Relaxed structures: I4/mmm In(101) on Pm-3m ScPt3(100)

5 cells of In(101) on 3 of ScPt3(100), with [1-3-1] along [011]; the film is strained by +1.5% and −2.1% in the plane and +0.7% along its normal. The learned potential PET-MAD placed the film on the substrate, for up to three pairs of terminations. DFT then relaxed up to 6 Å on each side of the interface, with the rest of the substrate held and the rest of the film rigid, and the same atoms of each slab alone.

The interface (In25Pt27Sc9), relaxed in r2SCAN+rVV10:
61
Lattice="3.9734 3.9734 0 -7.9469 3.9734 0 0 0 36" pbc="T T F"
Sc -3.973 3.972 6.525
Sc 0 3.972 6.525
Sc -3.973 7.946 6.525
Pt -1.989 1.986 6.601
Pt 1.984 1.986 6.601
Pt -1.989 5.959 6.601
Pt -3.973 1.986 8.546
Pt 0.001 1.986 8.546
Pt -5.961 3.974 8.546
Pt -1.987 3.974 8.546
Pt 1.986 3.974 8.546
Pt -3.973 5.96 8.546
Pt -1.987 1.988 10.543
Pt 1.987 1.988 10.543
Sc -3.975 3.972 10.542
Sc -0.002 3.972 10.542
Sc 3.971 3.972 10.542
Pt -1.987 5.961 10.543
Pt -3.971 1.988 12.512
Pt 0.008 1.983 12.515
Pt -5.963 3.981 12.516
Pt -1.985 3.975 12.513
Pt 1.992 3.967 12.517
Pt -3.978 5.964 12.516
Pt -1.964 1.971 14.484
Sc -7.943 3.975 14.508
Sc -3.971 3.976 14.485
Sc 0.007 3.974 14.486
Pt -5.956 5.96 14.534
Pt -2.001 5.98 14.486
Pt -3.967 1.988 16.421
Pt -1.982 3.976 16.41
Pt -0.002 2.009 16.524
Pt -5.939 3.958 16.512
Pt 1.983 3.991 16.509
Pt -3.954 5.944 16.524
In -2.2 2.228 18.442
In -7.933 3.975 18.452
In -1.738 5.711 18.452
In 0.739 3.278 18.779
In -4.678 4.668 18.776
In -2.428 2.343 21.376
In -1.632 5.496 21.393
In -3.997 7.894 21.432
In 0.75 3.13 21.629
In -4.792 4.697 21.63
In -4.22 2.865 24.16
In -1.041 3.659 24.16
In 2.138 4.454 24.16
In -6.604 5.249 24.16
In -3.425 6.043 24.16
In -0.487 1.79 26.812
In -6.05 3.38 26.812
In -2.871 4.174 26.812
In 0.307 4.969 26.812
In -5.255 6.558 26.812
In -2.314 2.325 29.528
In 0.864 3.12 29.528
In -4.699 4.709 29.528
In -1.52 5.504 29.528
In -3.904 7.888 29.528

The strained slab of I4/mmm In(101) alone (In25), relaxed in r2SCAN+rVV10:
25
Lattice="3.9734 3.9734 0 -7.9469 3.9734 0 0 0 24" pbc="T T F"
In -0.538 1.741 6.587
In -6.099 3.333 6.585
In -2.919 4.127 6.582
In 0.259 4.92 6.587
In -5.306 6.511 6.589
In -2.3 2.379 9.284
In 0.879 3.172 9.286
In -7.861 3.968 9.285
In -4.681 4.761 9.284
In -1.504 5.557 9.284
In -4.18 2.927 11.987
In -1.001 3.721 11.987
In 2.178 4.516 11.987
In -6.564 5.311 11.987
In -3.385 6.105 11.987
In -0.448 1.852 14.639
In -6.011 3.441 14.639
In -2.832 4.236 14.639
In 0.347 5.031 14.639
In -5.216 6.62 14.639
In -2.275 2.387 17.354
In 0.904 3.182 17.354
In -7.838 3.976 17.354
In -4.659 4.771 17.354
In -1.48 5.566 17.354

The interface (In25Pt27Sc9), relaxed in r2SCAN+rVV10:
61
Lattice="3.9734 3.9734 0 -7.9469 3.9734 0 0 0 35.84" pbc="T T F"
Pt 0 1.985 6.508
Pt -5.961 3.972 6.508
Pt -1.988 3.972 6.508
Pt 1.986 3.972 6.508
Pt -3.974 5.959 6.508
Pt 0 5.959 6.508
Pt -1.987 1.986 8.424
Pt 1.986 1.986 8.424
Sc -7.945 3.973 8.362
Sc -3.971 3.973 8.362
Sc 0.002 3.973 8.362
Pt -1.987 5.96 8.424
Pt 0 1.986 10.387
Pt -5.961 3.973 10.387
Pt -1.987 3.973 10.387
Pt 1.986 3.972 10.387
Pt -3.974 5.959 10.387
Pt 0 5.959 10.387
Sc -3.976 3.971 12.342
Sc -0.003 3.973 12.344
Sc 3.971 3.971 12.342
Pt -1.994 1.98 12.362
Pt 1.986 1.99 12.361
Pt -1.987 5.958 12.361
Pt -0.012 1.982 14.349
Pt -5.955 3.984 14.347
Pt -1.998 3.958 14.351
Pt 1.982 3.97 14.357
Pt -3.965 5.964 14.356
Pt -0.011 5.955 14.364
Sc 0.018 0.024 16.201
Sc -0.035 3.929 16.195
Sc -3.97 3.987 16.208
Pt -2.035 1.944 16.425
Pt 1.996 2.009 16.383
Pt -1.978 5.961 16.375
In 2.026 3.867 18.534
In -0.262 6.058 18.56
In -6.352 4.644 18.722
In -3.489 5.746 18.652
In -1.255 2.994 18.835
In 0.551 4.711 21.242
In -0.16 1.502 21.293
In -5.749 3.121 21.332
In -2.741 4.011 21.296
In -4.979 6.403 21.32
In -0.297 1.296 24.332
In -2.681 3.68 24.332
In 0.498 4.475 24.332
In -5.065 6.064 24.332
In -1.886 6.859 24.332
In -2.127 1.811 26.983
In 1.052 2.605 26.983
In -4.511 4.195 26.983
In -1.332 4.989 26.983
In -3.716 7.373 26.983
In -3.954 2.346 29.699
In -0.776 3.14 29.699
In 2.403 3.935 29.699
In -6.338 4.73 29.699
In -3.16 5.524 29.699
